Relaxed structures from a DFT study of Al on Ga's site at the threading screw (c-type) dislocation in GaN (P63mc)

They can include metastable forms and reference structures, such as a clean host or a free molecule. Learned potentials proposed many of the starting structures, and made any amorphous part.

The defect in the dipole's cell (AlGa335N336, charge -2), relaxed in r2SCAN:
672
Lattice="17.5781 -19.2567 2.5678 20.6375 19.2567 -2.5087 0 0 10.3674" pbc="T T T"
N 15.381 13.311 -1.389
N 16.965 10.543 -1.334
N 23.313 10.565 -1.3
N 24.902 13.323 -1.287
N 20.139 10.556 -1.239
N 18.55 13.318 -1.185
N 21.727 13.325 -1.156
N 23.303 16.09 -0.985
Ga 13.748 8.716 -0.913
Ga 26.528 8.711 -0.888
N 20.127 16.085 -0.944
Ga 15.344 11.469 -0.797
Ga 15.341 5.96 -0.653
Ga 24.921 5.983 -0.677
Ga 16.939 8.713 -0.679
Ga 23.329 8.726 -0.664
Ga 24.93 11.467 -0.729
Ga 20.135 8.72 -0.594
Ga 18.535 11.467 -0.615
Ga 21.732 11.471 -0.593
Ga 16.934 14.221 -0.571
Ga 18.538 5.969 -0.506
Ga 21.732 5.976 -0.512
Ga 20.13 14.215 -0.456
Ga 23.327 14.218 -0.505
Ga 23.327 3.236 -0.355
Ga 16.947 3.219 -0.323
Ga 20.139 3.226 -0.278
N 4.263 3.245 -0.247
Ga 18.52 16.959 -0.237
Ga 21.711 16.963 -0.22
Ga 12.194 0.465 0.026
Ga 15.375 0.47 -0.003
Ga 18.553 0.473 0.008
Ga 21.722 0.483 0.014
N 32.845 3.226 -0.004
N 7.502 3.236 0.063
N 9.266 0.39 0.239
Ga 2.646 2.29 0.236
Ga 23.37 -2.262 0.377
Ga 5.837 2.289 0.357
Ga 34.477 2.267 0.382
N 28.24 -3.164 0.471
Ga 13.819 -2.286 0.485
N 9.055 5.959 0.507
N 31.237 5.953 0.473
Ga 26.555 -2.23 0.583
Ga 31.285 2.202 0.611
N 29.61 3.187 0.616
N 10.62 8.716 0.699
N 29.659 8.719 0.736
Ga 24.975 -5.005 0.782
N 8.95 -3.153 0.781
N 10.739 3.222 0.813
N 7.433 -5.934 0.923
Ga 12.241 -5.031 0.911
Ga 10.634 -2.248 0.942
Ga 9.054 2.39 0.878
Ga 7.399 5.04 0.876
Ga 32.876 4.999 0.852
N 28.075 5.946 0.928
N 12.22 5.955 0.977
N 13.791 8.709 1.043
Ga 10.649 -7.784 1.143
Ga 26.568 -7.764 1.082
N 31.38 -3.152 1.137
N 26.49 8.721 1.068
Ga 28.146 -4.967 1.185
Ga 8.988 7.792 1.153
N 15.393 11.451 1.156
N 24.905 11.49 1.227
N 5.821 -3.17 1.321
N 26.483 3.17 1.32
Ga 29.722 4.974 1.306
N 15.367 5.929 1.304
N 24.899 5.954 1.277
N 16.962 8.695 1.275
N 23.313 8.72 1.289
N 18.556 11.469 1.339
Ga 29.738 -7.765 1.446
Ga 9.064 -4.994 1.366
N 13.795 3.145 1.444
Ga 10.583 5.034 1.395
N 18.545 5.939 1.449
N 21.724 5.949 1.443
N 20.137 8.71 1.36
N 21.729 11.48 1.36
N 16.986 14.234 1.383
N 23.318 14.249 1.45
Ga 7.481 -7.784 1.5
N 34.528 -3.166 1.515
Ga 29.73 -2.175 1.515
Ga 12.163 7.801 1.541
Ga 28.118 7.775 1.543
N 20.147 14.237 1.497
N 28.241 0.345 1.648
N 16.962 3.172 1.634
N 23.323 3.181 1.605
Ga 13.755 10.554 1.65
Ga 31.323 -5.01 1.677
N 7.169 -0.376 1.668
N 20.141 3.182 1.678
Ga 26.526 10.55 1.718
N 18.568 16.997 1.716
N 21.73 17.001 1.734
Ga 5.881 -5.039 1.789
N 4.178 -0.393 1.811
Ga 28.127 2.276 1.808
Ga 26.53 5.036 1.81
Ga 15.344 7.794 1.844
Ga 24.931 7.8 1.848
Ga 15.37 13.275 1.842
Ga 7.401 -2.258 1.895
N 1.044 -0.411 1.859
N 32.911 -0.379 1.869
N 36.095 -0.412 1.926
N 24.952 0.41 1.924
Ga 13.749 5.037 1.873
Ga 16.949 10.538 1.895
Ga 23.335 10.555 1.929
Ga 24.934 13.309 1.94
N 29.529 -0.28 2.037
N 12.246 0.295 1.981
N 15.402 0.399 1.952
N 18.57 0.421 1.962
N 21.752 0.425 1.967
Ga 18.542 7.796 2
Ga 21.738 7.803 2.003
Ga 20.14 10.55 1.991
Ga 18.544 13.295 2.044
Ga 12.228 2.225 2.06
Ga 16.946 5.048 2.101
Ga 23.338 5.051 2.08
Ga 21.738 13.301 2.073
Ga 4.256 -2.283 2.193
Ga 32.904 -2.286 2.153
N 2.633 2.352 2.192
Ga 20.142 5.052 2.163
Ga 23.332 16.053 2.241
N 15.428 -16.021 2.308
N 18.632 -16.018 2.254
N 17.005 -2.337 2.279
N 20.194 -2.328 2.26
N 23.4 -2.328 2.334
Ga 8.809 0.345 2.312
Ga 15.375 2.293 2.322
Ga 24.944 2.303 2.273
N 34.46 2.345 2.341
N 5.814 2.38 2.306
Ga 20.137 16.044 2.285
N 13.83 -2.361 2.436
Ga 18.558 2.303 2.398
Ga 21.748 2.308 2.392
N 17.014 -13.286 2.506
N 20.222 -13.281 2.514
N 18.604 -5.073 2.486
N 21.803 -5.065 2.533
N 18.611 -10.548 2.609
N 17.007 -7.816 2.633
N 20.209 -7.807 2.619
N 15.412 -5.083 2.586
N 26.646 -2.369 2.552
Ga 2.614 0.462 2.594
Ga 5.726 0.474 2.589
N 31.242 2.413 2.611
N 13.8 -13.293 2.655
N 23.432 -13.283 2.695
N 15.405 -10.556 2.687
N 21.818 -10.543 2.687
N 25.003 -5.051 2.737
Ga 16.995 -0.453 2.701
Ga 20.171 -0.445 2.7
Ga 23.365 -0.433 2.721
Ga 26.572 -0.442 2.702
Ga 34.496 0.443 2.687
Ga 31.367 0.532 2.655
Ga 37.671 0.454 2.67
Ga 17.033 -16.972 2.806
N 13.809 -7.822 2.797
N 23.411 -7.799 2.757
Ga 13.84 -0.459 2.756
N 8.967 2.272 2.832
N 7.427 5.065 2.83
N 32.851 5.064 2.809
N 12.2 -10.547 2.911
N 25.018 -10.543 2.92
N 12.229 -5.095 2.863
N 10.679 -2.423 2.902
N 26.603 -7.787 3.039
Ga 18.609 -3.202 2.978
Ga 21.799 -3.187 3.012
Ga 4.21 3.215 2.979
Ga 15.424 -14.229 3.128
Ga 18.615 -14.219 3.063
N 10.609 -7.78 3.101
N 28.208 -5.049 3.147
Ga 15.437 -3.213 3.068
Ga 10.717 -0.537 3.111
N 9.034 7.775 3.111
Ga 21.801 -14.215 3.151
Ga 17.018 -11.473 3.24
Ga 20.205 -11.463 3.243
Ga 17.023 -5.965 3.206
Ga 20.205 -5.95 3.183
Ga 25.01 -3.154 3.186
Ga 32.86 3.173 3.237
Ga 15.428 -8.728 3.344
Ga 18.612 -8.713 3.259
Ga 21.798 -8.702 3.325
Ga 23.391 -5.935 3.311
N 9.012 -4.997 3.327
Ga 7.382 3.185 3.275
N 29.632 5.008 3.273
Ga 13.827 -11.483 3.389
Ga 23.389 -11.459 3.406
N 29.788 -7.785 3.405
Ga 13.849 -5.983 3.386
Ga 12.3 -3.246 3.367
N 10.627 4.978 3.357
Ga 24.978 -8.697 3.54
N 7.436 -7.763 3.458
N 29.947 -2.449 3.478
N 12.204 7.762 3.499
N 28.069 7.783 3.5
Ga 12.237 -8.721 3.572
Ga 26.563 -5.929 3.606
N 31.423 -5.072 3.628
N 13.792 10.539 3.606
Ga 10.649 -11.492 3.68
Ga 10.655 -5.946 3.729
N 5.851 -4.986 3.747
Ga 28.212 -3.207 3.711
Ga 8.982 5.937 3.731
Ga 31.282 5.916 3.699
N 26.491 10.556 3.674
N 27.938 2.234 3.755
N 13.791 4.993 3.831
N 26.452 5.036 3.763
N 15.374 7.772 3.8
N 24.893 7.802 3.802
N 16.971 10.537 3.849
N 15.4 13.295 3.794
Ga 9.064 -8.714 3.903
Ga 28.153 -8.694 3.871
N 7.436 -2.175 3.853
Ga 29.607 3.168 3.892
Ga 10.574 8.717 3.926
N 20.141 10.554 3.945
N 23.315 10.562 3.883
N 24.904 13.322 3.896
Ga 29.753 -5.944 4.035
Ga 9.082 -3.173 3.985
N 12.238 2.181 4.005
Ga 10.566 3.147 4.005
N 23.296 5.035 4.033
N 18.55 7.783 3.953
N 21.722 7.796 3.956
Ga 29.702 8.699 3.962
N 18.556 13.316 3.999
N 21.731 13.322 4.027
N 33.01 -2.254 4.099
N 4.267 -2.235 4.149
Ga 29.696 -0.653 4.13
N 16.959 5.018 4.055
N 20.13 5.03 4.116
Ga 7.481 -5.943 4.15
N 24.857 2.263 4.224
Ga 12.153 5.945 4.204
Ga 28.106 5.945 4.154
N 20.142 16.081 4.24
N 23.31 16.088 4.198
N 15.372 2.251 4.276
N 21.707 2.274 4.344
Ga 13.749 8.714 4.271
Ga 26.525 8.712 4.297
Ga 31.401 -3.277 4.398
N 18.542 2.267 4.352
Ga 15.352 11.461 4.388
Ga 5.903 -3.183 4.545
N 2.665 0.503 4.545
N 5.861 0.537 4.521
Ga 15.34 5.96 4.53
Ga 24.921 5.976 4.504
Ga 16.941 8.71 4.505
Ga 23.33 8.723 4.518
Ga 24.93 11.467 4.455
N 26.285 -0.586 4.606
N 31.323 0.395 4.595
N 34.529 0.49 4.629
N 37.702 0.496 4.621
Ga 26.506 3.227 4.569
Ga 20.135 8.719 4.589
Ga 18.538 11.466 4.569
Ga 21.734 11.469 4.59
Ga 16.94 14.224 4.613
N 13.766 -0.51 4.712
N 16.956 -0.493 4.655
N 20.123 -0.488 4.651
N 23.26 -0.491 4.663
Ga 13.738 3.208 4.666
Ga 18.538 5.968 4.678
Ga 21.731 5.974 4.672
Ga 20.135 14.214 4.727
Ga 23.329 14.217 4.679
N 17.022 -16.916 4.761
Ga 34.53 -3.215 4.753
Ga 23.32 3.23 4.836
N 18.582 -3.232 4.933
Ga 7.513 -0.406 4.906
N 4.26 3.244 4.936
Ga 16.944 3.219 4.861
Ga 20.134 3.226 4.907
Ga 18.541 16.963 4.944
N 18.613 -14.174 5.017
N 15.382 -3.238 5.025
N 21.783 -3.23 4.967
Ga 4.271 -0.451 5.044
Ga 27.892 0.405 4.997
Ga 21.721 16.963 4.963
N 15.413 -14.181 5.083
N 21.809 -14.164 5.104
N 20.201 -5.968 5.137
N 24.996 -3.235 5.145
Ga 1.074 -0.46 5.085
Ga 32.911 -0.478 5.097
Ga 36.106 -0.467 5.147
N 10.466 -0.407 5.091
N 17.008 -11.445 5.194
N 20.211 -11.438 5.196
N 18.606 -8.706 5.212
N 16.997 -5.973 5.16
Ga 12.193 0.465 5.21
Ga 15.372 0.47 5.179
Ga 18.548 0.471 5.189
Ga 21.71 0.478 5.192
Ga 24.855 0.479 5.175
N 7.501 3.235 5.246
N 32.785 3.169 5.196
N 13.805 -11.452 5.345
N 15.402 -8.713 5.299
N 21.811 -8.705 5.279
N 13.791 -5.972 5.342
N 23.408 -5.968 5.267
N 12.163 -3.213 5.331
N 23.414 -11.444 5.36
N 9.267 0.39 5.421
Ga 2.643 2.289 5.418
Ga 15.419 -16.065 5.534
Ga 18.609 -16.05 5.482
N 12.197 -8.714 5.529
N 25.018 -8.709 5.497
Ga 16.996 -2.286 5.508
Ga 20.181 -2.28 5.487
Ga 5.835 2.289 5.54
N 10.607 -11.479 5.638
N 26.625 -5.944 5.565
Ga 23.371 -2.265 5.556
Ga 34.452 2.258 5.569
Ga 17.013 -13.307 5.734
Ga 20.198 -13.295 5.743
N 10.591 -5.945 5.689
Ga 18.603 -5.038 5.715
N 28.28 -3.138 5.672
Ga 13.819 -2.286 5.668
N 31.221 5.943 5.657
N 9.053 5.958 5.69
Ga 18.606 -10.547 5.839
N 28.201 -8.716 5.829
Ga 20.201 -7.788 5.848
Ga 15.419 -5.045 5.816
Ga 21.791 -5.029 5.761
Ga 26.564 -2.243 5.789
N 29.549 3.163 5.843
Ga 13.827 -13.318 5.883
Ga 23.381 -13.295 5.921
Ga 15.42 -10.558 5.916
Ga 21.794 -10.54 5.916
N 9.021 -8.711 5.86
Ga 17.013 -7.798 5.863
Ga 31.185 2.119 5.861
N 10.619 8.714 5.883
N 29.659 8.721 5.919
Ga 13.828 -7.803 6.027
Ga 23.388 -7.781 5.986
N 29.802 -5.94 5.992
Ga 24.974 -5.015 5.964
N 8.951 -3.153 5.964
N 10.738 3.223 5.996
Ga 32.853 4.971 6.026
Ga 12.233 -10.565 6.138
Ga 24.982 -10.541 6.147
N 7.434 -5.935 6.107
Ga 12.24 -5.032 6.094
Ga 10.634 -2.248 6.126
Ga 9.053 2.39 6.061
Ga 7.397 5.039 6.06
N 28.063 5.96 6.11
N 12.219 5.955 6.161
N 13.789 8.71 6.227
Ga 10.649 -7.785 6.327
Ga 26.572 -7.761 6.264
N 31.465 -3.196 6.327
Ga 8.987 7.791 6.337
N 26.487 8.728 6.253
N 15.392 11.449 6.342
Ga 28.165 -4.958 6.367
N 24.903 11.494 6.411
Ga 9.065 -4.995 6.55
N 5.824 -3.171 6.504
N 26.418 3.259 6.516
Ga 29.699 4.969 6.49
N 15.364 5.931 6.487
N 24.873 5.986 6.457
N 16.961 8.695 6.459
N 20.133 8.714 6.543
N 23.304 8.733 6.472
N 18.553 11.471 6.523
N 21.725 11.485 6.544
Ga 29.741 -7.765 6.632
N 13.791 3.145 6.628
Ga 10.582 5.034 6.579
N 18.541 5.941 6.633
N 21.714 5.957 6.627
N 16.98 14.233 6.568
N 23.316 14.251 6.634
Ga 7.481 -7.785 6.684
N 34.554 -3.162 6.709
Ga 29.891 -2.137 6.75
Ga 12.162 7.801 6.724
Ga 28.118 7.784 6.728
N 20.144 14.239 6.681
N 27.634 0.506 6.803
N 16.955 3.174 6.818
N 23.291 3.196 6.79
Ga 13.751 10.556 6.832
Ga 31.35 -5.026 6.872
N 7.172 -0.377 6.851
N 20.127 3.187 6.862
Ga 26.526 10.555 6.902
N 18.559 16.998 6.899
N 21.726 17.002 6.918
Ga 5.882 -5.04 6.972
N 1.068 -0.412 7.039
N 4.187 -0.394 6.994
Ga 28.004 2.259 7.04
Ga 26.503 5.084 6.997
Ga 15.342 7.795 7.027
Ga 24.921 7.82 7.032
Ga 15.364 13.274 7.025
Ga 7.404 -2.258 7.078
N 36.161 -0.41 7.102
N 33.071 -0.318 7.058
N 15.392 0.4 7.135
N 18.546 0.423 7.144
N 21.686 0.429 7.147
N 24.783 0.409 7.123
Ga 13.747 5.037 7.057
Ga 16.947 10.538 7.08
Ga 23.331 10.563 7.114
Ga 24.933 13.312 7.125
N 30.252 -0.356 7.2
N 12.242 0.295 7.165
Ga 12.225 2.225 7.244
Ga 18.54 7.798 7.184
Ga 21.733 7.808 7.186
Ga 20.137 10.553 7.175
Ga 18.54 13.297 7.227
Ga 32.937 -2.232 7.329
Ga 16.942 5.05 7.285
Ga 20.137 5.056 7.346
Ga 23.328 5.062 7.262
Ga 21.735 13.304 7.257
N 18.626 -16.02 7.437
Ga 4.261 -2.283 7.377
N 20.176 -2.331 7.444
Ga 24.915 2.303 7.431
N 2.641 2.353 7.375
Ga 23.33 16.054 7.425
N 15.41 -16.03 7.49
N 16.996 -2.338 7.463
N 23.36 -2.336 7.516
Ga 8.81 0.345 7.494
Ga 15.371 2.293 7.505
N 5.817 2.38 7.49
N 34.501 2.368 7.528
Ga 20.131 16.045 7.468
N 13.826 -2.362 7.62
Ga 18.549 2.304 7.581
Ga 21.731 2.309 7.572
N 17.007 -13.292 7.689
N 20.219 -13.283 7.697
N 18.598 -5.077 7.669
N 21.791 -5.074 7.716
N 13.785 -13.31 7.84
N 18.608 -10.552 7.793
N 17.003 -7.82 7.816
N 20.204 -7.813 7.802
N 15.408 -5.085 7.77
N 26.575 -2.349 7.761
Ga 2.628 0.463 7.778
Ga 5.731 0.474 7.773
N 31.315 2.373 7.822
N 23.43 -13.286 7.878
N 15.399 -10.563 7.871
N 21.814 -10.547 7.87
N 23.405 -7.807 7.94
N 24.985 -5.065 7.919
Ga 13.834 -0.459 7.94
Ga 16.981 -0.454 7.886
Ga 20.134 -0.447 7.886
Ga 23.271 -0.442 7.907
Ga 26.434 -0.405 7.889
Al 31.604 0.537 7.936
Ga 34.603 0.467 7.878
Ga 37.71 0.459 7.855
Ga 17.023 -16.973 7.987
N 13.807 -7.825 7.981
N 12.228 -5.096 8.047
N 8.969 2.272 8.016
N 7.428 5.065 8.014
N 32.863 5.088 7.981
N 12.196 -10.553 8.095
N 25.015 -10.548 8.103
N 10.677 -2.423 8.086
Ga 18.611 -14.222 8.246
N 26.595 -7.8 8.22
Ga 18.597 -3.207 8.162
Ga 21.775 -3.199 8.195
Ga 4.215 3.217 8.163
Ga 15.416 -14.235 8.31
Ga 21.798 -14.217 8.334
N 10.609 -7.78 8.284
N 28.176 -5.07 8.321
Ga 15.432 -3.215 8.252
Ga 10.715 -0.537 8.296
N 9.033 7.775 8.295
Ga 17.014 -11.478 8.423
Ga 20.202 -11.466 8.427
Ga 18.609 -8.717 8.443
Ga 17.018 -5.968 8.389
Ga 20.197 -5.957 8.367
Ga 24.962 -3.171 8.357
Ga 32.903 3.205 8.402
N 29.646 5.014 8.449
Ga 15.424 -8.733 8.528
Ga 21.793 -8.707 8.509
Ga 23.378 -5.944 8.495
N 9.012 -4.997 8.511
Ga 7.384 3.185 8.459
N 10.628 4.978 8.541
Ga 13.82 -11.493 8.572
Ga 23.386 -11.462 8.589
N 7.437 -7.761 8.642
N 29.783 -7.784 8.589
Ga 13.847 -5.985 8.57
Ga 12.298 -3.247 8.551
Ga 24.972 -8.705 8.723
N 29.854 -2.546 8.662
N 12.203 7.762 8.683
N 28.072 7.782 8.686
Ga 12.235 -8.725 8.756
Ga 26.544 -5.945 8.785
N 31.418 -5.081 8.82
N 13.789 10.541 8.789
Ga 10.645 -11.5 8.864
Ga 10.654 -5.947 8.913
N 5.851 -4.985 8.931
Ga 28.135 -3.221 8.863
Ga 8.982 5.937 8.915
Ga 31.292 5.922 8.879
N 26.491 10.557 8.858
N 7.435 -2.174 9.037
Ga 29.759 -0.636 9.042
N 27.972 2.281 8.992
Ga 29.673 3.16 9.019
N 13.792 4.993 9.015
N 26.455 5.058 8.954
N 15.373 7.773 8.983
N 24.891 7.808 8.987
Ga 9.064 -8.713 9.087
Ga 28.149 -8.696 9.054
N 18.549 7.785 9.137
N 21.721 7.798 9.14
Ga 10.574 8.717 9.11
Ga 29.704 8.701 9.146
Ga 29.737 -5.937 9.211
Ga 9.081 -3.173 9.169
N 12.24 2.181 9.189
Ga 10.567 3.147 9.19
N 16.96 5.018 9.239
N 23.298 5.043 9.217
Ga 7.481 -5.942 9.334
N 32.98 -2.253 9.279
N 4.265 -2.235 9.333
N 20.131 5.031 9.3
Ga 28.12 5.941 9.338
N 24.866 2.283 9.392
Ga 12.154 5.945 9.388
N 15.375 2.251 9.46
N 18.546 2.268 9.536
N 21.714 2.276 9.528
Ga 31.357 -3.272 9.562
Ga 5.902 -3.182 9.729
N 2.667 0.504 9.73
N 5.862 0.537 9.705
Ga 26.507 3.249 9.732
N 16.96 -0.492 9.841
N 20.133 -0.485 9.84
N 31.387 0.477 9.832
N 34.548 0.493 9.833
N 37.708 0.496 9.809
N 17.04 -16.91 9.945
Ga 34.514 -3.213 9.923
N 13.768 -0.51 9.896
N 23.284 -0.485 9.861
N 26.392 -0.479 9.865
Ga 13.739 3.208 9.85
Ga 28.048 0.473 10.016
N 18.583 -3.231 10.117
Ga 7.513 -0.406 10.091
N 18.618 -14.169 10.201
N 15.382 -3.236 10.209
N 21.784 -3.227 10.152
Ga 4.271 -0.451 10.229
N 15.424 -14.166 10.265
N 21.811 -14.163 10.288
N 16.998 -5.971 10.343
N 20.202 -5.966 10.322
N 24.994 -3.221 10.32
Ga 1.077 -0.462 10.273
Ga 32.921 -0.486 10.277
Ga 36.116 -0.472 10.34
N 10.466 -0.407 10.276
Ga 24.872 0.512 10.333
N 17.012 -11.438 10.377
N 20.213 -11.435 10.38
N 18.608 -8.703 10.396
N 13.809 -11.443 10.527
N 23.414 -11.444 10.544
N 15.403 -8.708 10.482
N 21.812 -8.703 10.464
N 13.791 -5.97 10.526
N 23.409 -5.963 10.452
N 12.163 -3.212 10.515
Ga 15.448 -16.045 10.719
Ga 18.622 -16.044 10.666
N 12.198 -8.711 10.712
N 25.015 -8.711 10.681
N 26.614 -5.949 10.748
Ga 16.997 -2.285 10.692
Ga 20.183 -2.279 10.672
N 10.61 -11.474 10.821
Ga 17.021 -13.298 10.919
Ga 20.202 -13.292 10.927
N 10.59 -5.943 10.873
Ga 18.603 -5.036 10.9
Ga 21.791 -5.026 10.947
Ga 18.609 -10.543 11.023
N 9.021 -8.709 11.043
N 28.197 -8.716 11.013
Ga 17.015 -7.795 11.047
Ga 20.202 -7.786 11.033
Ga 15.42 -5.043 11
Ga 13.837 -13.306 11.064
Ga 23.383 -13.294 11.105
Ga 15.423 -10.552 11.1
Ga 21.795 -10.537 11.1
Ga 13.829 -7.801 11.211
Ga 23.389 -7.778 11.17
N 29.787 -5.939 11.172
Ga 12.236 -10.56 11.321
Ga 24.981 -10.541 11.331
